Relaxed structures from a DFT study of AlCl3 adsorbed on bare TaC(100)

They can include metastable forms and reference structures, such as a clean host or a free molecule. Learned potentials proposed many of the starting structures, and made any amorphous part.

A slab (52 C and 52 Ta atoms), relaxed in r2SCAN+rVV10 with the first 52 atoms held:
104
Lattice="11.3545 0 0 0 11.3545 0 0 0 24" pbc="T T F"
C 0 0 5
Ta 2.184 0.437 5
C 4.367 0.873 5
Ta 6.551 1.31 5
C 8.734 1.747 5
Ta 10.918 2.184 5
C 1.747 2.62 5
Ta 3.93 3.057 5
C 6.114 3.494 5
Ta 8.298 3.93 5
C 10.481 4.367 5
Ta 1.31 4.804 5
C 3.494 5.241 5
Ta 5.677 5.677 5
C 7.861 6.114 5
Ta 10.044 6.551 5
C 0.873 6.987 5
Ta 3.057 7.424 5
C 5.241 7.861 5
Ta 7.424 8.298 5
C 9.608 8.734 5
Ta 0.437 9.171 5
C 2.62 9.608 5
Ta 4.804 10.044 5
C 6.987 10.481 5
Ta 9.171 10.918 5
Ta 0 0 7.227
C 2.184 0.437 7.227
Ta 4.367 0.873 7.227
C 6.551 1.31 7.227
Ta 8.734 1.747 7.227
C 10.918 2.184 7.227
Ta 1.747 2.62 7.227
C 3.93 3.057 7.227
Ta 6.114 3.494 7.227
C 8.298 3.93 7.227
Ta 10.481 4.367 7.227
C 1.31 4.804 7.227
Ta 3.494 5.241 7.227
C 5.677 5.677 7.227
Ta 7.861 6.114 7.227
C 10.044 6.551 7.227
Ta 0.873 6.987 7.227
C 3.057 7.424 7.227
Ta 5.241 7.861 7.227
C 7.424 8.298 7.227
Ta 9.608 8.734 7.227
C 0.437 9.171 7.227
Ta 2.62 9.608 7.227
C 4.804 10.044 7.227
Ta 6.987 10.481 7.227
C 9.171 10.918 7.227
Ta 2.183 0.437 9.388
Ta 6.55 1.31 9.388
Ta 10.918 2.184 9.388
Ta 3.931 3.057 9.388
Ta 8.298 3.93 9.388
Ta 1.31 4.804 9.388
Ta 5.678 5.678 9.388
Ta 10.045 6.551 9.388
Ta 3.058 7.425 9.388
Ta 7.424 8.298 9.388
Ta 0.437 9.171 9.388
Ta 4.804 10.044 9.388
Ta 9.171 10.918 9.388
C 0 0 9.476
C 4.367 0.874 9.476
C 8.734 1.747 9.476
C 1.747 2.62 9.476
C 6.114 3.494 9.476
C 10.481 4.367 9.476
C 3.494 5.241 9.476
C 7.861 6.114 9.476
C 0.874 6.987 9.476
C 5.241 7.861 9.476
C 9.607 8.734 9.476
C 2.621 9.608 9.476
C 6.987 10.481 9.476
Ta 0 0 11.538
Ta 4.367 0.873 11.538
Ta 8.734 1.747 11.538
Ta 1.747 2.62 11.538
Ta 6.114 3.494 11.538
Ta 10.481 4.367 11.538
Ta 3.494 5.241 11.538
Ta 7.861 6.114 11.538
Ta 0.874 6.988 11.538
Ta 5.241 7.861 11.538
Ta 9.608 8.734 11.538
Ta 2.62 9.608 11.538
Ta 6.988 10.481 11.538
C 2.184 0.437 11.717
C 6.551 1.31 11.717
C 10.918 2.183 11.717
C 3.93 3.057 11.717
C 8.298 3.93 11.717
C 1.31 4.804 11.717
C 5.677 5.677 11.717
C 10.044 6.551 11.717
C 3.057 7.424 11.717
C 7.424 8.297 11.717
C 0.437 9.171 11.717
C 4.804 10.044 11.717
C 9.171 10.918 11.717

A slab (1 Al, 52 C, 3 Cl and 52 Ta atoms), relaxed in rev-vdW-DF2 with the first 52 atoms held:
108
Lattice="11.3795 0 0 0 11.3795 0 0 0 28.0616" pbc="T T F"
C 0 0 5.011
Ta 2.189 0.438 5.011
C 4.377 0.875 5.011
Ta 6.565 1.313 5.011
C 8.753 1.751 5.011
Ta 10.942 2.189 5.011
C 1.751 2.626 5.011
Ta 3.939 3.064 5.011
C 6.128 3.502 5.011
Ta 8.316 3.939 5.011
C 10.504 4.377 5.011
Ta 1.313 4.815 5.011
C 3.502 5.253 5.011
Ta 5.69 5.69 5.011
C 7.878 6.128 5.011
Ta 10.066 6.565 5.011
C 0.875 7.002 5.011
Ta 3.064 7.44 5.011
C 5.253 7.878 5.011
Ta 7.44 8.316 5.011
C 9.629 8.753 5.011
Ta 0.438 9.191 5.011
C 2.626 9.629 5.011
Ta 4.815 10.066 5.011
C 7.002 10.504 5.011
Ta 9.191 10.942 5.011
Ta 0 0 7.243
C 2.189 0.438 7.243
Ta 4.377 0.875 7.243
C 6.565 1.313 7.243
Ta 8.753 1.751 7.243
C 10.942 2.189 7.243
Ta 1.751 2.626 7.243
C 3.939 3.064 7.243
Ta 6.128 3.502 7.243
C 8.316 3.939 7.243
Ta 10.504 4.377 7.243
C 1.313 4.815 7.243
Ta 3.502 5.253 7.243
C 5.69 5.69 7.243
Ta 7.878 6.128 7.243
C 10.066 6.565 7.243
Ta 0.875 7.002 7.243
C 3.064 7.44 7.243
Ta 5.253 7.878 7.243
C 7.44 8.316 7.243
Ta 9.629 8.753 7.243
C 0.438 9.191 7.243
Ta 2.626 9.629 7.243
C 4.815 10.066 7.243
Ta 7.002 10.504 7.243
C 9.191 10.942 7.243
Ta 2.171 0.429 9.416
Ta 6.568 1.319 9.405
Ta 10.948 2.165 9.426
Ta 3.945 3.063 9.407
Ta 8.314 3.941 9.406
Ta 1.308 4.834 9.428
Ta 5.685 5.685 9.406
Ta 10.084 6.601 9.436
Ta 3.039 7.436 9.415
Ta 7.468 8.322 9.425
Ta 4.814 10.067 9.407
Ta 9.223 10.922 9.439
C 4.373 0.874 9.491
C 8.758 1.747 9.495
C 1.752 2.63 9.491
C 6.13 3.502 9.491
C 10.502 4.379 9.495
C 3.501 5.252 9.491
C 7.883 6.128 9.491
C 0.873 7.007 9.486
C 5.252 7.878 9.49
C 9.625 8.755 9.461
Ta 0.407 9.185 9.535
C 2.623 9.625 9.492
C 7.008 10.508 9.49
C 0.005 11.375 9.486
Ta 0.009 0.07 11.619
Ta 4.378 0.888 11.561
Ta 8.743 1.754 11.567
Ta 1.765 2.65 11.561
Ta 6.129 3.498 11.563
Ta 10.494 4.362 11.567
Ta 3.524 5.247 11.561
Ta 7.868 6.106 11.559
Ta 0.899 6.939 11.62
Ta 5.266 7.872 11.56
Ta 9.554 8.742 11.617
Ta 2.684 9.635 11.564
Ta 6.981 10.521 11.559
C 2.208 0.445 11.701
C 6.568 1.316 11.735
C 3.944 3.061 11.737
C 8.315 3.94 11.735
C 5.689 5.689 11.738
C 10.059 6.551 11.717
C 3.079 7.437 11.7
C 7.42 8.313 11.719
C 4.815 10.067 11.745
C 9.181 10.956 11.716
C 10.945 2.198 11.753
C 1.32 4.807 11.753
C 0.448 9.194 11.831
Al 0.166 9.139 13.778
Cl 9.443 8.719 14.295
Cl 1.194 7.348 14.471
Cl 0.426 11.188 14.469

A slab (1 Al, 52 C, 3 Cl and 52 Ta atoms), relaxed in vdW-DF2 with the first 52 atoms held:
108
Lattice="11.6168 0 0 0 11.6168 0 0 0 28.6468" pbc="T T F"
C 0 0 5.116
Ta 2.235 0.447 5.116
C 4.468 0.893 5.116
Ta 6.702 1.34 5.116
C 8.936 1.787 5.116
Ta 11.17 2.235 5.116
C 1.787 2.68 5.116
Ta 4.021 3.128 5.116
C 6.255 3.575 5.116
Ta 8.49 4.021 5.116
C 10.723 4.468 5.116
Ta 1.34 4.915 5.116
C 3.575 5.362 5.116
Ta 5.808 5.808 5.116
C 8.043 6.255 5.116
Ta 10.276 6.702 5.116
C 0.893 7.148 5.116
Ta 3.128 7.596 5.116
C 5.362 8.043 5.116
Ta 7.596 8.49 5.116
C 9.83 8.936 5.116
Ta 0.447 9.383 5.116
C 2.68 9.83 5.116
Ta 4.915 10.276 5.116
C 7.148 10.723 5.116
Ta 9.383 11.17 5.116
Ta 0 0 7.394
C 2.235 0.447 7.394
Ta 4.468 0.893 7.394
C 6.702 1.34 7.394
Ta 8.936 1.787 7.394
C 11.17 2.235 7.394
Ta 1.787 2.68 7.394
C 4.021 3.128 7.394
Ta 6.255 3.575 7.394
C 8.49 4.021 7.394
Ta 10.723 4.468 7.394
C 1.34 4.915 7.394
Ta 3.575 5.362 7.394
C 5.808 5.808 7.394
Ta 8.043 6.255 7.394
C 10.276 6.702 7.394
Ta 0.893 7.148 7.394
C 3.128 7.596 7.394
Ta 5.362 8.043 7.394
C 7.596 8.49 7.394
Ta 9.83 8.936 7.394
C 0.447 9.383 7.394
Ta 2.68 9.83 7.394
C 4.915 10.276 7.394
Ta 7.148 10.723 7.394
C 9.383 11.17 7.394
Ta 2.234 0.439 9.594
Ta 6.699 1.349 9.589
Ta 11.173 2.227 9.591
Ta 4.028 3.123 9.589
Ta 8.482 4.021 9.587
Ta 1.332 4.95 9.622
Ta 5.803 5.803 9.586
Ta 10.307 6.752 9.637
Ta 3.084 7.594 9.612
Ta 7.637 8.499 9.617
Ta 4.912 10.277 9.595
Ta 9.4 11.138 9.616
C 4.465 0.894 9.709
C 8.939 1.781 9.709
C 1.787 2.687 9.706
C 6.257 3.577 9.71
C 10.717 4.472 9.709
C 3.576 5.363 9.708
C 8.047 6.256 9.709
C 0.892 7.145 9.68
C 5.362 8.041 9.705
C 9.829 8.94 9.68
Ta 0.419 9.34 9.745
C 2.678 9.826 9.71
C 7.148 10.727 9.707
C 0.006 11.613 9.711
Ta 0.012 0.075 11.816
Ta 4.462 0.919 11.809
Ta 8.922 1.781 11.807
Ta 1.796 2.71 11.806
Ta 6.263 3.569 11.811
Ta 10.697 4.443 11.807
Ta 3.612 5.353 11.805
Ta 8.035 6.231 11.807
Ta 5.381 8.032 11.804
Ta 2.753 9.847 11.816
Ta 7.113 10.748 11.805
C 2.244 0.456 11.948
Ta 0.919 7.066 11.877
C 3.145 7.593 11.943
Ta 9.742 8.941 11.877
C 9.375 11.19 11.943
C 6.704 1.344 11.979
C 11.173 2.235 11.99
C 4.023 3.127 11.981
C 8.487 4.023 11.976
C 1.345 4.902 11.975
C 5.809 5.809 11.978
C 10.264 6.687 11.953
C 7.581 8.491 11.974
C 4.914 10.279 11.989
C 0.461 9.407 12.182
Al 0.328 9.209 14.166
Cl 1.043 7.152 14.653
Cl 9.771 9.082 14.653
Cl 1.322 10.703 15.347

A slab (52 C and 52 Ta atoms), relaxed in rev-vdW-DF2 with the first 52 atoms held:
104
Lattice="11.3795 0 0 0 11.3795 0 0 0 28.0616" pbc="T T F"
C 0 0 5.011
Ta 2.189 0.438 5.011
C 4.377 0.875 5.011
Ta 6.565 1.313 5.011
C 8.753 1.751 5.011
Ta 10.942 2.189 5.011
C 1.751 2.626 5.011
Ta 3.939 3.064 5.011
C 6.128 3.502 5.011
Ta 8.316 3.939 5.011
C 10.504 4.377 5.011
Ta 1.313 4.815 5.011
C 3.502 5.253 5.011
Ta 5.69 5.69 5.011
C 7.878 6.128 5.011
Ta 10.066 6.565 5.011
C 0.875 7.002 5.011
Ta 3.064 7.44 5.011
C 5.253 7.878 5.011
Ta 7.44 8.316 5.011
C 9.629 8.753 5.011
Ta 0.438 9.191 5.011
C 2.626 9.629 5.011
Ta 4.815 10.066 5.011
C 7.002 10.504 5.011
Ta 9.191 10.942 5.011
Ta 0 0 7.243
C 2.189 0.438 7.243
Ta 4.377 0.875 7.243
C 6.565 1.313 7.243
Ta 8.753 1.751 7.243
C 10.942 2.189 7.243
Ta 1.751 2.626 7.243
C 3.939 3.064 7.243
Ta 6.128 3.502 7.243
C 8.316 3.939 7.243
Ta 10.504 4.377 7.243
C 1.313 4.815 7.243
Ta 3.502 5.253 7.243
C 5.69 5.69 7.243
Ta 7.878 6.128 7.243
C 10.066 6.565 7.243
Ta 0.875 7.002 7.243
C 3.064 7.44 7.243
Ta 5.253 7.878 7.243
C 7.44 8.316 7.243
Ta 9.629 8.753 7.243
C 0.438 9.191 7.243
Ta 2.626 9.629 7.243
C 4.815 10.066 7.243
Ta 7.002 10.504 7.243
C 9.191 10.942 7.243
Ta 2.188 0.438 9.412
Ta 6.565 1.313 9.412
Ta 10.942 2.188 9.412
Ta 3.939 3.064 9.412
Ta 8.316 3.939 9.412
Ta 1.313 4.814 9.412
Ta 5.69 5.69 9.412
Ta 10.066 6.565 9.412
Ta 3.064 7.441 9.412
Ta 7.44 8.316 9.412
Ta 0.438 9.191 9.412
Ta 4.814 10.066 9.412
Ta 9.191 10.942 9.412
C 0 0 9.498
C 4.377 0.875 9.498
C 8.753 1.751 9.498
C 1.751 2.626 9.498
C 6.127 3.501 9.498
C 10.504 4.377 9.498
C 3.501 5.252 9.498
C 7.878 6.128 9.498
C 0.875 7.003 9.498
C 5.252 7.878 9.498
C 9.629 8.753 9.498
C 2.626 9.629 9.498
C 7.003 10.504 9.498
Ta 0 0 11.569
Ta 4.377 0.875 11.569
Ta 8.753 1.751 11.569
Ta 1.751 2.626 11.569
Ta 6.128 3.501 11.569
Ta 10.504 4.377 11.569
Ta 3.501 5.252 11.569
Ta 7.878 6.127 11.569
Ta 0.875 7.003 11.569
Ta 5.252 7.878 11.569
Ta 9.629 8.754 11.569
Ta 2.626 9.629 11.569
Ta 7.003 10.504 11.569
C 2.188 0.438 11.741
C 6.565 1.313 11.741
C 10.942 2.188 11.741
C 3.939 3.064 11.741
C 8.316 3.939 11.741
C 1.313 4.814 11.741
C 5.69 5.69 11.741
C 10.066 6.565 11.741
C 3.064 7.44 11.741
C 7.441 8.316 11.741
C 0.438 9.191 11.741
C 4.814 10.066 11.741
C 9.191 10.942 11.741

A slab (52 C and 52 Ta atoms), relaxed in vdW-DF2 with the first 52 atoms held:
104
Lattice="11.6168 0 0 0 11.6168 0 0 0 28.6468" pbc="T T F"
C 0 0 5.116
Ta 2.235 0.447 5.116
C 4.468 0.893 5.116
Ta 6.702 1.34 5.116
C 8.936 1.787 5.116
Ta 11.17 2.235 5.116
C 1.787 2.68 5.116
Ta 4.021 3.128 5.116
C 6.255 3.575 5.116
Ta 8.49 4.021 5.116
C 10.723 4.468 5.116
Ta 1.34 4.915 5.116
C 3.575 5.362 5.116
Ta 5.808 5.808 5.116
C 8.043 6.255 5.116
Ta 10.276 6.702 5.116
C 0.893 7.148 5.116
Ta 3.128 7.596 5.116
C 5.362 8.043 5.116
Ta 7.596 8.49 5.116
C 9.83 8.936 5.116
Ta 0.447 9.383 5.116
C 2.68 9.83 5.116
Ta 4.915 10.276 5.116
C 7.148 10.723 5.116
Ta 9.383 11.17 5.116
Ta 0 0 7.394
C 2.235 0.447 7.394
Ta 4.468 0.893 7.394
C 6.702 1.34 7.394
Ta 8.936 1.787 7.394
C 11.17 2.235 7.394
Ta 1.787 2.68 7.394
C 4.021 3.128 7.394
Ta 6.255 3.575 7.394
C 8.49 4.021 7.394
Ta 10.723 4.468 7.394
C 1.34 4.915 7.394
Ta 3.575 5.362 7.394
C 5.808 5.808 7.394
Ta 8.043 6.255 7.394
C 10.276 6.702 7.394
Ta 0.893 7.148 7.394
C 3.128 7.596 7.394
Ta 5.362 8.043 7.394
C 7.596 8.49 7.394
Ta 9.83 8.936 7.394
C 0.447 9.383 7.394
Ta 2.68 9.83 7.394
C 4.915 10.276 7.394
Ta 7.148 10.723 7.394
C 9.383 11.17 7.394
Ta 2.233 0.447 9.597
Ta 6.701 1.341 9.596
Ta 11.17 2.234 9.596
Ta 4.021 3.127 9.597
Ta 8.489 4.021 9.597
Ta 1.34 4.914 9.597
Ta 5.809 5.809 9.597
Ta 10.277 6.702 9.597
Ta 3.128 7.595 9.597
Ta 7.595 8.489 9.597
Ta 0.447 9.382 9.597
Ta 4.915 10.275 9.597
Ta 9.382 11.17 9.597
C 0 0 9.717
C 4.468 0.893 9.717
C 8.935 1.787 9.716
C 1.787 2.68 9.716
C 6.255 3.574 9.717
C 10.723 4.468 9.716
C 3.574 5.361 9.717
C 8.042 6.255 9.717
C 0.894 7.148 9.717
C 5.362 8.042 9.716
C 9.829 8.936 9.717
C 2.681 9.829 9.717
C 7.148 10.723 9.717
Ta 0 0 11.816
Ta 4.468 0.893 11.816
Ta 8.936 1.787 11.816
Ta 1.787 2.681 11.816
Ta 6.255 3.574 11.816
Ta 10.723 4.468 11.816
Ta 3.574 5.362 11.816
Ta 8.043 6.255 11.816
Ta 0.894 7.148 11.816
Ta 5.361 8.042 11.816
Ta 9.829 8.936 11.816
Ta 2.68 9.829 11.816
Ta 7.149 10.723 11.816
C 2.234 0.447 11.984
C 6.702 1.34 11.985
C 11.17 2.233 11.985
C 4.021 3.127 11.985
C 8.489 4.021 11.985
C 1.34 4.915 11.985
C 5.808 5.808 11.985
C 10.276 6.701 11.985
C 3.128 7.595 11.985
C 7.596 8.489 11.985
C 0.447 9.383 11.985
C 4.914 10.276 11.985
C 9.382 11.17 11.984
